Relaxed structures from a DFT study of interstitial C at the coincidence interface of RuAl(110) with N-terminated TiN(111)

They can include metastable forms and reference structures, such as a clean host or a free molecule. Learned potentials proposed many of the starting structures, and made any amorphous part.

A periodic cell (Al78CN84Ru78Ti63), relaxed in r2SCAN with the first 68 atoms held:
304
Lattice="-2.9827 8.4365 0 -17.8964 -4.2182 0 0.0428 -0.6317 20.9972" pbc="T T T"
Ti -6.276 -0.769 17.341
Ti -1.321 0.802 17.264
Ti -15.205 1.019 17.34
Ti -4.257 1.421 17.283
Ti -18.213 1.636 17.342
Ti -11.225 5.445 17.327
Ti -3.301 6.458 17.33
Ti -16.229 -4.036 17.393
Ti -11.24 -2.417 17.398
Ti -17.233 -1.185 17.447
Ti -9.238 -0.168 17.371
Ti -12.188 0.432 17.402
Ti -7.21 2.055 17.411
Ti -16.2 3.789 17.416
Ti -5.223 4.242 17.444
Ti -8.235 4.855 17.353
Ti -6.272 7.06 17.384
Ti -14.247 -1.791 17.511
Ti -10.185 2.658 17.452
Ti -13.209 3.204 17.458
Ti -2.273 3.633 17.485
N -17.883 -4.485 18.329
N -19.894 1.172 18.316
N -3.921 3.05 18.325
N -17.866 3.3 18.32
N -6.909 3.782 18.322
N -18.877 -1.853 18.401
N -2.942 0.342 18.428
N -14.887 2.618 18.404
N -9.933 4.431 18.433
N -4.916 5.973 18.383
N -15.898 -2.361 18.492
N -10.828 -0.698 18.526
N -16.986 0.495 18.493
N -5.899 0.877 18.505
N -8.864 1.602 18.53
N -11.845 2.06 18.506
N -12.892 4.904 18.521
N -12.853 -2.908 18.565
N -7.933 -1.406 18.616
N -13.88 -0.031 18.613
N -7.905 6.545 18.618
Ru -12.301 -0.96 19.931
Ru -15.267 -0.964 19.99
Ru -9.402 -0.799 20.03
Ru -6.415 -0.804 19.986
Al -1.974 1.276 20.005
Ru -18.279 -0.886 20.083
Ru -3.489 -0.833 20.1
Al -13.861 1.266 20.127
Ru -9.4 3.31 20.069
Ru -12.399 3.364 20.076
Al -10.833 5.459 20.068
Al -16.813 -3.007 20.161
Al -10.811 -3.02 20.215
Al -19.839 1.221 20.199
Al -16.813 1.253 20.227
Al -10.934 1.277 20.153
Al -7.927 1.266 20.227
Al -4.974 1.277 20.187
Ru -18.278 3.332 20.22
Ru -3.528 3.348 20.229
Ru -15.349 3.351 20.187
Ru -6.46 3.392 20.171
Al -7.901 5.463 20.235
Al -4.966 5.511 20.235
Ru -3.383 7.598 20.181
Al -13.825 -3.034 20.267
Ru -9.447 6.092 1.145
Ru -18.408 -2.364 1.161
Ru -15.409 -2.367 1.209
Ru -12.375 -2.342 1.216
Al -16.87 -0.261 1.239
Al -13.902 -0.267 1.237
Ru -15.359 1.825 1.174
Ru -12.404 1.824 1.15
Ru -9.438 1.828 1.203
Ru -18.367 1.857 1.202
Ru -6.449 1.86 1.216
Ru -3.449 1.889 1.178
Al -13.854 3.962 1.234
Al -10.905 3.959 1.195
Ru -12.372 6.107 1.169
Ru -6.47 6.088 1.244
Ru -3.474 6.074 1.209
Al -10.919 -0.252 1.255
Al -7.897 -0.244 1.268
Al -4.953 -0.234 1.27
Al -2.022 -0.245 1.256
Al -19.898 3.961 1.3
Al -16.859 3.963 1.308
Al -7.964 3.966 1.271
Al -4.98 3.979 1.345
Al -1.927 3.978 1.264
Al -16.917 -2.372 3.305
Al -13.893 -2.375 3.304
Al -10.871 -2.373 3.294
Ru -18.366 -0.259 3.348
Ru -15.392 -0.264 3.33
Ru -12.397 -0.262 3.33
Ru -9.399 -0.259 3.341
Ru -6.423 -0.25 3.346
Al -13.883 1.844 3.306
Al -10.913 1.843 3.317
Al -19.861 1.854 3.335
Al -16.869 1.851 3.318
Al -7.914 1.852 3.334
Al -4.925 1.86 3.337
Al -1.977 1.856 3.325
Ru -12.376 3.948 3.294
Ru -15.359 3.951 3.327
Ru -9.424 3.954 3.319
Al -10.874 6.068 3.283
Al -7.948 6.069 3.326
Al -4.948 6.067 3.343
Ru -3.482 8.181 3.349
Ru -3.46 -0.251 3.356
Ru -18.374 3.958 3.351
Ru -6.447 3.959 3.375
Ru -3.44 3.959 3.369
Ru -18.388 -2.374 5.443
Ru -15.397 -2.384 5.385
Ru -12.37 -2.385 5.365
Al -13.886 -0.279 5.442
Al -10.887 -0.264 5.426
Ru -18.359 1.837 5.447
Ru -15.374 1.829 5.431
Ru -12.401 1.832 5.417
Ru -9.39 1.847 5.411
Al -19.874 3.948 5.435
Al -16.846 3.939 5.427
Al -13.852 3.938 5.41
Al -10.902 3.933 5.439
Ru -12.332 6.057 5.359
Ru -9.41 6.065 5.434
Ru -6.436 6.067 5.44
Al -16.879 -0.271 5.474
Al -7.882 -0.25 5.459
Al -4.941 -0.259 5.473
Al -1.981 -0.264 5.467
Ru -6.406 1.856 5.462
Ru -3.452 1.853 5.484
Al -7.926 3.957 5.454
Al -4.922 3.961 5.476
Al -1.957 3.956 5.486
Ru -3.449 6.06 5.453
Al -10.756 -2.39 7.323
Al -13.884 -2.405 7.359
Al -10.874 1.82 7.442
Al -16.885 -2.387 7.456
Ru -9.375 -0.27 7.53
Al -19.838 1.836 7.55
Al -16.862 1.819 7.533
Al -13.91 1.809 7.519
Al -7.877 1.847 7.509
Ru -18.352 3.939 7.526
Ru -15.313 3.939 7.541
Al -10.888 6.048 7.511
Al -7.951 6.056 7.518
Al -4.926 6.058 7.535
Ru -18.379 -0.251 7.637
Ru -15.358 -0.295 7.595
Ru -12.362 -0.308 7.574
Ru -6.395 -0.279 7.636
Ru -3.47 -0.296 7.621
Ru -0.485 -0.298 7.569
Al -1.977 1.837 7.568
Al -4.935 1.85 7.59
Ru -12.388 3.911 7.569
Ru -9.402 3.95 7.569
Ru -6.408 3.986 7.586
Ru -3.435 3.975 7.651
Ru -12.19 -2.412 9.311
Al -7.921 -0.283 9.544
Al -16.898 3.833 9.485
Al -19.856 3.965 9.515
Ru -18.302 -2.427 9.622
Ru -15.348 -2.413 9.621
Ru -9.403 -2.42 9.643
Al -16.861 -0.314 9.575
Al -13.848 -0.254 9.624
Al -10.817 -0.284 9.616
Al -2.008 -0.231 9.593
Ru -12.292 1.823 9.558
Ru -9.348 1.796 9.609
Al -10.851 3.901 9.596
Al -7.89 3.923 9.555
Al -4.881 3.904 9.636
Al -4.989 -0.276 9.726
Ru -15.411 1.844 9.722
Ru -3.413 1.814 9.724
Ru -6.416 1.874 9.712
Al -1.927 3.875 9.704
Ru -18.442 1.903 9.831
Al -13.797 3.85 9.783
Ru -9.42 5.985 9.801
Ru -6.418 5.983 9.763
Ru -3.516 6.127 9.862
C -13.623 -2.766 10.457
N -7.956 -1.349 11.161
N -0.018 -0.282 11.204
N -1.977 5.231 11.19
N -7.906 6.619 11.173
N -2.953 0.3 11.274
N -16.765 0.498 11.296
N -4.006 3.136 11.289
N -17.871 3.335 11.347
N -6.98 3.605 11.263
N -9.957 4.337 11.291
N -5.006 5.913 11.265
N -18.872 -1.61 11.367
N -5.921 0.775 11.366
N -14.901 2.897 11.388
N -12.942 4.886 11.365
N -15.921 -2.3 11.546
N -10.963 -0.714 11.485
N -13.835 -0.184 11.514
N -8.934 1.44 11.476
N -11.94 2.184 11.473
N -12.933 -2.872 11.57
Ti -13.592 1.611 12.285
Ti -2.657 2.004 12.345
Ti -16.548 2.2 12.333
Ti -5.668 2.548 12.347
Ti -19.546 2.774 12.271
Ti -17.596 -2.779 12.387
Ti -9.601 -1.833 12.387
Ti -7.615 0.357 12.44
Ti -10.615 1.01 12.354
Ti -8.634 3.167 12.379
Ti -3.668 4.77 12.4
Ti -6.608 5.376 12.421
Ti -9.578 5.98 12.447
Ti -4.633 7.627 12.408
Ti -14.678 -3.437 12.529
Ti -15.547 -0.623 12.458
Ti -4.626 -0.238 12.467
Ti -18.559 -0.026 12.472
Ti -11.591 3.811 12.513
Ti -12.542 -1.151 12.614
Ti -14.517 4.392 12.579
N -1.327 0.852 13.644
N -18.209 1.664 13.637
N -5.287 4.232 13.636
N -8.258 4.843 13.647
N -3.298 6.457 13.605
N -6.282 7.037 13.64
N -16.246 -4.017 13.687
N -17.219 -1.162 13.703
N -6.285 -0.791 13.681
N -9.254 -0.18 13.72
N -15.218 1.056 13.703
N -4.294 1.443 13.657
N -7.267 2.026 13.68
N -10.243 2.644 13.716
N -13.227 3.237 13.737
N -2.309 3.66 13.651
N -16.22 3.84 13.747
N -11.239 5.48 13.688
N -11.233 -2.367 13.766
N -14.242 -1.786 13.783
N -12.231 0.465 13.763
Ti -17.866 -4.539 14.823
Ti -2.974 0.263 14.842
Ti -18.896 -1.707 14.876
Ti -7.907 -1.321 14.908
Ti -16.88 0.5 14.905
Ti -5.952 0.88 14.888
Ti -19.877 1.118 14.863
Ti -8.914 1.508 14.93
Ti -11.921 2.108 14.934
Ti -14.888 2.709 14.934
Ti -3.95 3.114 14.858
Ti -17.857 3.272 14.893
Ti -6.935 3.711 14.867
Ti -9.899 4.334 14.908
Ti -4.986 5.931 14.866
Ti -7.938 6.535 14.882
Ti -12.906 -2.899 15.003
Ti -15.898 -2.282 14.953
Ti -10.849 -0.715 14.956
Ti -13.899 -0.125 14.975
Ti -12.884 4.959 14.955
N -1.649 -0.851 16.048
N -14.544 -3.432 16.137
N -17.552 -2.847 16.07
N -4.621 -0.256 16.104
N -18.547 -0.056 16.102
N -7.593 0.375 16.144
N -2.638 1.98 16.056
N -16.545 2.163 16.116
N -5.61 2.581 16.081
N -19.539 2.793 16.058
N -8.584 3.19 16.117
N -11.56 3.774 16.14
N -3.627 4.779 16.059
N -6.597 5.398 16.079
N -9.566 6.004 16.11
N -9.564 -1.826 16.163
N -12.562 -1.242 16.201
N -15.56 -0.668 16.181
N -10.565 0.988 16.163
N -13.55 1.559 16.157
N -14.533 4.366 16.162

A periodic cell (Al78CN84Ru78Ti63), relaxed in r2SCAN with the first 68 atoms held:
304
Lattice="-2.9827 8.4365 0 -17.8964 -4.2182 0 0.0428 -0.6317 20.9972" pbc="T T T"
Ti -6.276 -0.769 17.341
Ti -1.321 0.802 17.264
Ti -15.205 1.019 17.34
Ti -4.257 1.421 17.283
Ti -18.213 1.636 17.342
Ti -11.225 5.445 17.327
Ti -3.301 6.458 17.33
Ti -16.229 -4.036 17.393
Ti -11.24 -2.417 17.398
Ti -17.233 -1.185 17.447
Ti -9.238 -0.168 17.371
Ti -12.188 0.432 17.402
Ti -7.21 2.055 17.411
Ti -16.2 3.789 17.416
Ti -5.223 4.242 17.444
Ti -8.235 4.855 17.353
Ti -6.272 7.06 17.384
Ti -14.247 -1.791 17.511
Ti -10.185 2.658 17.452
Ti -13.209 3.204 17.458
Ti -2.273 3.633 17.485
N -17.883 -4.485 18.329
N -19.894 1.172 18.316
N -3.921 3.05 18.325
N -17.866 3.3 18.32
N -6.909 3.782 18.322
N -18.877 -1.853 18.401
N -2.942 0.342 18.428
N -14.887 2.618 18.404
N -9.933 4.431 18.433
N -4.916 5.973 18.383
N -15.898 -2.361 18.492
N -10.828 -0.698 18.526
N -16.986 0.495 18.493
N -5.899 0.877 18.505
N -8.864 1.602 18.53
N -11.845 2.06 18.506
N -12.892 4.904 18.521
N -12.853 -2.908 18.565
N -7.933 -1.406 18.616
N -13.88 -0.031 18.613
N -7.905 6.545 18.618
Ru -12.301 -0.96 19.931
Ru -15.267 -0.964 19.99
Ru -9.402 -0.799 20.03
Ru -6.415 -0.804 19.986
Al -1.974 1.276 20.005
Ru -18.279 -0.886 20.083
Ru -3.489 -0.833 20.1
Al -13.861 1.266 20.127
Ru -9.4 3.31 20.069
Ru -12.399 3.364 20.076
Al -10.833 5.459 20.068
Al -16.813 -3.007 20.161
Al -10.811 -3.02 20.215
Al -19.839 1.221 20.199
Al -16.813 1.253 20.227
Al -10.934 1.277 20.153
Al -7.927 1.266 20.227
Al -4.974 1.277 20.187
Ru -18.278 3.332 20.22
Ru -3.528 3.348 20.229
Ru -15.349 3.351 20.187
Ru -6.46 3.392 20.171
Al -7.901 5.463 20.235
Al -4.966 5.511 20.235
Ru -3.383 7.598 20.181
Al -13.825 -3.034 20.267
Ru -18.423 -2.343 1.157
Ru -15.42 -2.342 1.209
Ru -12.388 -2.318 1.222
Al -16.885 -0.241 1.237
Al -13.915 -0.245 1.236
Ru -15.371 1.849 1.17
Ru -12.416 1.848 1.15
Ru -9.453 1.849 1.203
Ru -18.383 1.878 1.191
Ru -6.468 1.877 1.217
Ru -3.468 1.906 1.176
Al -13.87 3.988 1.237
Al -10.925 3.981 1.2
Ru -12.391 6.129 1.181
Ru -9.469 6.11 1.151
Ru -6.488 6.108 1.243
Ru -3.493 6.093 1.198
Al -10.937 -0.229 1.257
Al -7.922 -0.225 1.275
Al -4.978 -0.218 1.267
Al -2.041 -0.226 1.251
Al -19.915 3.987 1.296
Al -16.873 3.99 1.307
Al -7.984 3.986 1.269
Al -5.003 3.999 1.341
Al -1.947 3.996 1.258
Al -16.937 -2.326 3.311
Al -13.917 -2.325 3.328
Al -10.913 -2.327 3.332
Ru -18.405 -0.216 3.333
Ru -15.42 -0.218 3.322
Ru -12.425 -0.218 3.333
Ru -3.498 -0.211 3.349
Ru -0.533 -0.207 3.34
Al -19.918 1.9 3.296
Al -16.908 1.897 3.288
Al -13.906 1.891 3.287
Al -10.938 1.89 3.312
Al -7.951 1.89 3.339
Al -4.969 1.896 3.334
Al -2.013 1.896 3.317
Ru -18.408 4.013 3.344
Ru -15.394 4.007 3.331
Ru -12.415 4 3.302
Ru -9.456 4 3.32
Al -10.931 6.11 3.323
Al -7.984 6.109 3.326
Al -4.983 6.108 3.335
Ru -9.442 -0.218 3.355
Ru -6.466 -0.215 3.35
Ru -6.485 3.997 3.372
Ru -3.481 3.997 3.36
Ru -18.437 -2.304 5.426
Ru -15.427 -2.298 5.413
Ru -12.428 -2.3 5.435
Ru -9.447 -2.307 5.437
Al -16.933 -0.199 5.439
Al -13.933 -0.197 5.443
Ru -18.457 1.912 5.372
Ru -15.426 1.912 5.366
Ru -12.436 1.915 5.393
Ru -9.437 1.908 5.422
Al -19.923 4.037 5.432
Al -16.911 4.032 5.42
Al -13.921 4.027 5.433
Al -10.94 4.017 5.426
Ru -9.456 6.126 5.443
Ru -6.482 6.124 5.435
Ru -3.502 6.127 5.44
Al -10.947 -0.196 5.46
Al -7.943 -0.2 5.474
Al -4.993 -0.204 5.467
Al -2.029 -0.199 5.452
Ru -6.461 1.906 5.47
Ru -3.512 1.909 5.468
Al -7.969 4.015 5.457
Al -4.979 4.019 5.466
Al -2.021 4.013 5.468
Al -17.024 1.949 7.329
Al -13.961 1.949 7.412
Al -10.933 1.922 7.441
Al -16.95 -2.284 7.456
Al -13.926 -2.274 7.486
Al -10.926 -2.28 7.53
Al -19.915 1.94 7.528
Al -7.936 1.917 7.534
Al -2.057 1.918 7.531
Ru -12.429 4.028 7.54
Ru -18.425 4.052 7.528
Al -10.943 6.14 7.527
Al -7.993 6.121 7.52
Al -4.978 6.134 7.528
Ru -18.446 -0.156 7.588
Ru -15.458 -0.153 7.569
Ru -9.441 -0.195 7.569
Ru -6.449 -0.209 7.646
Ru -3.531 -0.232 7.601
Ru -0.552 -0.202 7.557
Ru -12.465 -0.144 7.603
Al -4.992 1.919 7.591
Ru -15.447 4.023 7.556
Ru -9.45 4.028 7.575
Ru -6.461 4.048 7.592
Ru -3.508 4.055 7.631
Ru -15.748 1.896 9.407
Al -19.95 4.093 9.515
Al -13.844 4.199 9.545
Ru -18.445 -2.289 9.585
Ru -15.509 -2.269 9.556
Ru -12.498 -2.324 9.613
Al -17.004 -0.26 9.62
Al -13.97 -0.178 9.623
Al -10.935 -0.217 9.56
Al -7.956 -0.177 9.578
Al -2.081 -0.168 9.557
Ru -9.427 1.876 9.633
Ru -12.393 1.981 9.625
Al -10.909 4.012 9.588
Al -7.939 3.983 9.576
Al -2.019 4.015 9.627
Al -17.019 4.121 9.611
Ru -9.373 -2.291 9.732
Al -5.029 -0.204 9.719
Ru -6.457 1.948 9.731
Ru -3.464 1.887 9.709
Ru -18.508 2.024 9.735
Al -4.929 3.982 9.654
Ru -9.439 6.059 9.807
Ru -6.462 6.055 9.76
Ru -3.558 6.235 9.873
C -14.178 2.312 10.389
N -7.918 -1.315 11.179
N -19.82 1.02 11.163
N -7.92 6.608 11.192
N -2.968 8.082 11.248
N -2.948 0.307 11.265
N -3.987 3.157 11.29
N -17.778 3.301 11.308
N -6.978 3.609 11.267
N -9.942 4.326 11.279
N -5.023 5.885 11.265
N -18.834 -1.668 11.415
N -10.896 -0.791 11.385
N -16.762 0.47 11.37
N -5.903 0.781 11.352
N -12.897 4.855 11.372
N -12.816 -3.027 11.464
N -15.841 -2.354 11.486
N -13.823 -0.185 11.511
N -8.915 1.412 11.462
N -14.765 2.657 11.53
N -11.874 2.104 11.56
Ti -2.621 1.998 12.328
Ti -5.648 2.549 12.339
Ti -19.468 2.756 12.256
Ti -14.492 -3.451 12.411
Ti -17.512 -2.829 12.367
Ti -9.549 -1.874 12.44
Ti -12.509 -1.299 12.45
Ti -15.495 -0.672 12.43
Ti -7.588 0.346 12.447
Ti -10.568 0.927 12.374
Ti -8.624 3.146 12.384
Ti -3.641 4.766 12.397
Ti -6.599 5.373 12.421
Ti -4.59 7.609 12.383
Ti -4.61 -0.24 12.465
Ti -18.502 -0.062 12.476
Ti -13.44 1.462 12.544
Ti -16.531 2.098 12.48
Ti -11.561 3.771 12.503
Ti -9.554 5.978 12.456
Ti -14.471 4.404 12.567
N -1.307 0.828 13.638
N -2.292 3.647 13.649
N -5.271 4.229 13.635
N -3.278 6.447 13.6
N -6.269 7.034 13.636
N -16.204 -4.039 13.669
N -17.184 -1.207 13.7
N -6.268 -0.796 13.685
N -9.234 -0.196 13.722
N -4.279 1.442 13.653
N -18.193 1.634 13.65
N -7.251 2.022 13.679
N -10.214 2.619 13.729
N -16.169 3.81 13.733
N -8.242 4.832 13.65
N -11.21 5.455 13.697
N -11.197 -2.393 13.751
N -14.19 -1.835 13.753
N -12.19 0.382 13.776
N -15.179 0.989 13.756
N -13.176 3.219 13.786
Ti -17.855 -4.559 14.812
Ti -2.968 0.256 14.839
Ti -19.842 1.114 14.85
Ti -15.879 -2.331 14.933
Ti -18.884 -1.729 14.874
Ti -7.895 -1.325 14.912
Ti -10.864 -0.738 14.936
Ti -16.846 0.464 14.92
Ti -5.942 0.877 14.887
Ti -8.896 1.493 14.934
Ti -3.935 3.106 14.86
Ti -17.843 3.275 14.876
Ti -6.917 3.707 14.869
Ti -9.882 4.331 14.907
Ti -4.977 5.925 14.866
Ti -7.932 6.531 14.888
Ti -12.882 -2.944 14.982
Ti -13.871 -0.171 14.968
Ti -11.863 2.096 14.972
Ti -14.848 2.688 14.963
Ti -12.857 4.921 14.96
N -1.639 -0.855 16.044
N -14.528 -3.445 16.13
N -17.531 -2.86 16.06
N -4.612 -0.259 16.104
N -18.535 -0.071 16.103
N -7.584 0.369 16.149
N -2.629 1.974 16.053
N -16.537 2.151 16.116
N -5.602 2.58 16.081
N -19.528 2.787 16.056
N -8.573 3.184 16.116
N -3.616 4.776 16.053
N -6.589 5.396 16.08
N -9.558 5.999 16.113
N -9.556 -1.835 16.158
N -12.547 -1.266 16.199
N -15.542 -0.694 16.179
N -10.55 0.967 16.169
N -13.533 1.531 16.16
N -11.541 3.76 16.151
N -14.517 4.352 16.167

A periodic cell (Al78CN84Ru78Ti63), relaxed in r2SCAN with the first 68 atoms held:
304
Lattice="-2.9827 8.4365 0 -17.8964 -4.2182 0 0.0428 -0.6317 20.9972" pbc="T T T"
Ti -6.276 -0.769 17.341
Ti -1.321 0.802 17.264
Ti -15.205 1.019 17.34
Ti -4.257 1.421 17.283
Ti -18.213 1.636 17.342
Ti -11.225 5.445 17.327
Ti -3.301 6.458 17.33
Ti -16.229 -4.036 17.393
Ti -11.24 -2.417 17.398
Ti -17.233 -1.185 17.447
Ti -9.238 -0.168 17.371
Ti -12.188 0.432 17.402
Ti -7.21 2.055 17.411
Ti -16.2 3.789 17.416
Ti -5.223 4.242 17.444
Ti -8.235 4.855 17.353
Ti -6.272 7.06 17.384
Ti -14.247 -1.791 17.511
Ti -10.185 2.658 17.452
Ti -13.209 3.204 17.458
Ti -2.273 3.633 17.485
N -17.883 -4.485 18.329
N -19.894 1.172 18.316
N -3.921 3.05 18.325
N -17.866 3.3 18.32
N -6.909 3.782 18.322
N -18.877 -1.853 18.401
N -2.942 0.342 18.428
N -14.887 2.618 18.404
N -9.933 4.431 18.433
N -4.916 5.973 18.383
N -15.898 -2.361 18.492
N -10.828 -0.698 18.526
N -16.986 0.495 18.493
N -5.899 0.877 18.505
N -8.864 1.602 18.53
N -11.845 2.06 18.506
N -12.892 4.904 18.521
N -12.853 -2.908 18.565
N -7.933 -1.406 18.616
N -13.88 -0.031 18.613
N -7.905 6.545 18.618
Ru -12.301 -0.96 19.931
Ru -15.267 -0.964 19.99
Ru -9.402 -0.799 20.03
Ru -6.415 -0.804 19.986
Al -1.974 1.276 20.005
Ru -18.279 -0.886 20.083
Ru -3.489 -0.833 20.1
Al -13.861 1.266 20.127
Ru -9.4 3.31 20.069
Ru -12.399 3.364 20.076
Al -10.833 5.459 20.068
Al -16.813 -3.007 20.161
Al -10.811 -3.02 20.215
Al -19.839 1.221 20.199
Al -16.813 1.253 20.227
Al -10.934 1.277 20.153
Al -7.927 1.266 20.227
Al -4.974 1.277 20.187
Ru -18.278 3.332 20.22
Ru -3.528 3.348 20.229
Ru -15.349 3.351 20.187
Ru -6.46 3.392 20.171
Al -7.901 5.463 20.235
Al -4.966 5.511 20.235
Ru -3.383 7.598 20.181
Al -13.825 -3.034 20.267
Ru -15.406 -2.351 1.204
Ru -18.41 -2.347 1.154
Ru -12.37 -2.326 1.211
Al -13.898 -0.251 1.233
Al -16.869 -0.245 1.237
Ru -15.357 1.84 1.173
Ru -12.403 1.842 1.151
Ru -9.437 1.844 1.204
Ru -18.368 1.873 1.201
Ru -6.452 1.875 1.216
Ru -3.454 1.905 1.174
Al -13.851 3.978 1.234
Al -10.905 3.974 1.198
Ru -12.367 6.122 1.169
Ru -9.451 6.106 1.152
Ru -6.472 6.105 1.245
Ru -3.475 6.091 1.208
Al -10.914 -0.235 1.252
Al -7.899 -0.229 1.271
Al -4.957 -0.22 1.269
Al -2.024 -0.23 1.254
Al -19.899 3.979 1.3
Al -16.857 3.978 1.308
Al -7.968 3.982 1.271
Al -4.983 3.997 1.344
Al -1.932 3.995 1.262
Al -16.916 -2.337 3.287
Al -13.876 -2.341 3.293
Al -10.85 -2.341 3.286
Ru -18.371 -0.221 3.341
Ru -15.388 -0.23 3.321
Ru -12.387 -0.23 3.32
Ru -9.398 -0.227 3.346
Ru -6.431 -0.223 3.349
Ru -0.501 -0.22 3.348
Al -19.866 1.891 3.337
Al -16.871 1.885 3.316
Al -13.88 1.874 3.305
Al -10.906 1.876 3.313
Al -7.915 1.883 3.336
Al -4.938 1.892 3.33
Al -1.988 1.89 3.308
Ru -15.352 3.984 3.325
Ru -12.378 3.98 3.301
Ru -9.427 3.989 3.324
Al -10.896 6.098 3.317
Al -7.953 6.101 3.329
Al -4.951 6.102 3.344
Ru -3.466 -0.218 3.354
Ru -18.371 3.995 3.352
Ru -6.453 3.992 3.373
Ru -3.447 3.997 3.366
Ru -12.321 -2.337 5.348
Ru -18.397 -2.315 5.405
Ru -15.38 -2.327 5.352
Ru -9.395 -2.333 5.427
Al -16.881 -0.209 5.449
Al -13.871 -0.218 5.416
Al -10.879 -0.209 5.437
Ru -15.378 1.885 5.423
Ru -12.387 1.887 5.403
Ru -9.387 1.898 5.416
Al -19.87 4.008 5.444
Al -16.838 3.994 5.424
Al -13.856 3.981 5.436
Al -10.908 3.995 5.444
Ru -9.416 6.11 5.443
Ru -6.44 6.12 5.441
Al -7.893 -0.213 5.468
Al -4.952 -0.213 5.472
Al -1.984 -0.207 5.464
Ru -18.365 1.902 5.45
Ru -6.415 1.898 5.468
Ru -3.474 1.906 5.46
Al -7.923 4.007 5.456
Al -4.936 4.018 5.468
Al -1.969 4.018 5.473
Ru -3.455 6.126 5.46
Al -13.762 -2.327 7.265
Al -16.897 -2.306 7.367
Al -10.862 1.886 7.437
Al -10.855 -2.331 7.522
Ru -12.361 -0.213 7.547
Al -16.879 1.906 7.533
Al -13.889 1.885 7.481
Al -7.883 1.898 7.526
Al -2.008 1.915 7.494
Ru -18.328 4.028 7.544
Al -10.896 6.105 7.522
Al -7.947 6.114 7.521
Al -4.928 6.136 7.538
Ru -18.371 -0.178 7.61
Ru -15.354 -0.22 7.557
Ru -9.381 -0.228 7.553
Ru -6.399 -0.224 7.648
Ru -3.479 -0.233 7.61
Ru -0.485 -0.186 7.586
Al -19.849 1.93 7.554
Al -4.94 1.911 7.594
Ru -15.335 3.994 7.564
Ru -12.393 3.987 7.587
Ru -9.397 4.01 7.573
Ru -6.412 4.04 7.591
Ru -3.454 4.054 7.63
Ru -15.134 -2.307 9.289
Al -19.887 4.06 9.536
Ru -12.5 -2.371 9.568
Ru -18.374 -2.257 9.636
Al -10.87 -0.274 9.555
Al -7.919 -0.22 9.568
Al -2.034 -0.173 9.578
Al -16.856 -0.146 9.572
Al -13.812 -0.106 9.601
Ru -9.363 1.847 9.623
Ru -15.34 1.949 9.644
Ru -12.274 1.91 9.55
Al -16.847 3.944 9.637
Al -10.841 3.974 9.587
Al -7.889 3.971 9.57
Al -4.886 3.966 9.646
Al -1.974 4.044 9.633
Ru -9.355 -2.356 9.701
Al -4.976 -0.204 9.735
Ru -6.414 1.932 9.723
Ru -3.378 1.9 9.698
Al -13.828 4.006 9.731
Ru -18.44 2.008 9.799
Ru -9.403 6.042 9.803
Ru -6.428 6.05 9.764
Ru -3.533 6.223 9.888
C -16.591 -2.294 10.42
N -7.934 -1.327 11.172
N -1.949 5.228 11.206
N -7.911 6.603 11.195
N -2.961 0.305 11.268
N -4.002 3.137 11.292
N -17.853 3.394 11.31
N -6.987 3.597 11.275
N -9.945 4.333 11.285
N -5.018 5.877 11.272
N -2.97 8.048 11.285
N -12.914 -2.971 11.449
N -10.927 -0.765 11.405
N -16.782 0.376 11.403
N -5.904 0.777 11.354
N -14.883 2.817 11.403
N -12.916 4.868 11.354
N -13.915 -0.192 11.49
N -8.932 1.418 11.469
N -11.923 2.146 11.471
N -1.014 2.545 11.485
N -15.914 -2.324 11.556
Ti -13.575 1.574 12.296
Ti -16.531 2.156 12.293
Ti -5.668 2.544 12.348
Ti -19.492 2.765 12.294
Ti -9.582 -1.853 12.415
Ti -12.559 -1.259 12.428
Ti -7.611 0.345 12.448
Ti -10.622 0.962 12.351
Ti -2.679 1.991 12.366
Ti -8.64 3.149 12.382
Ti -3.656 4.765 12.402
Ti -6.611 5.364 12.422
Ti -4.619 7.592 12.399
Ti -14.477 -3.47 12.528
Ti -17.662 -2.856 12.477
Ti -4.63 -0.249 12.476
Ti -18.526 -0.051 12.484
Ti -11.593 3.786 12.493
Ti -14.529 4.402 12.524
Ti -9.568 5.973 12.454
Ti -15.532 -0.606 12.6
N -18.2 1.65 13.642
N -5.287 4.222 13.643
N -3.297 6.436 13.622
N -6.285 7.023 13.645
N -16.234 -4.032 13.701
N -11.229 -2.378 13.737
N -17.224 -1.195 13.74
N -6.284 -0.798 13.685
N -9.253 -0.191 13.713
N -12.231 0.42 13.734
N -1.338 0.814 13.671
N -15.207 1.053 13.714
N -4.304 1.435 13.668
N -7.268 2.017 13.682
N -10.244 2.624 13.711
N -13.215 3.226 13.731
N -2.316 3.649 13.672
N -16.206 3.823 13.727
N -8.258 4.83 13.652
N -11.235 5.461 13.687
N -14.215 -1.813 13.761
Ti -17.863 -4.572 14.839
Ti -2.964 0.254 14.844
Ti -18.891 -1.714 14.891
Ti -7.907 -1.327 14.907
Ti -10.864 -0.727 14.923
Ti -16.885 0.486 14.927
Ti -5.954 0.873 14.891
Ti -19.879 1.103 14.874
Ti -8.92 1.492 14.928
Ti -11.906 2.099 14.932
Ti -14.888 2.696 14.909
Ti -3.959 3.101 14.871
Ti -17.868 3.272 14.891
Ti -6.938 3.702 14.87
Ti -9.906 4.323 14.905
Ti -12.88 4.937 14.949
Ti -4.996 5.916 14.874
Ti -7.948 6.524 14.889
Ti -12.895 -2.897 14.983
Ti -15.893 -2.32 14.964
Ti -13.854 -0.147 14.955
N -14.531 -3.442 16.137
N -17.543 -2.859 16.075
N -1.652 -0.861 16.055
N -4.621 -0.262 16.105
N -18.547 -0.064 16.114
N -7.596 0.368 16.146
N -13.547 1.549 16.148
N -2.643 1.972 16.064
N -16.539 2.161 16.116
N -5.615 2.576 16.085
N -19.533 2.783 16.064
N -8.588 3.182 16.115
N -11.562 3.762 16.137
N -3.63 4.772 16.063
N -6.601 5.391 16.082
N -9.569 5.998 16.111
N -9.569 -1.832 16.151
N -12.55 -1.25 16.198
N -15.546 -0.678 16.178
N -10.569 0.976 16.156
N -14.526 4.362 16.155
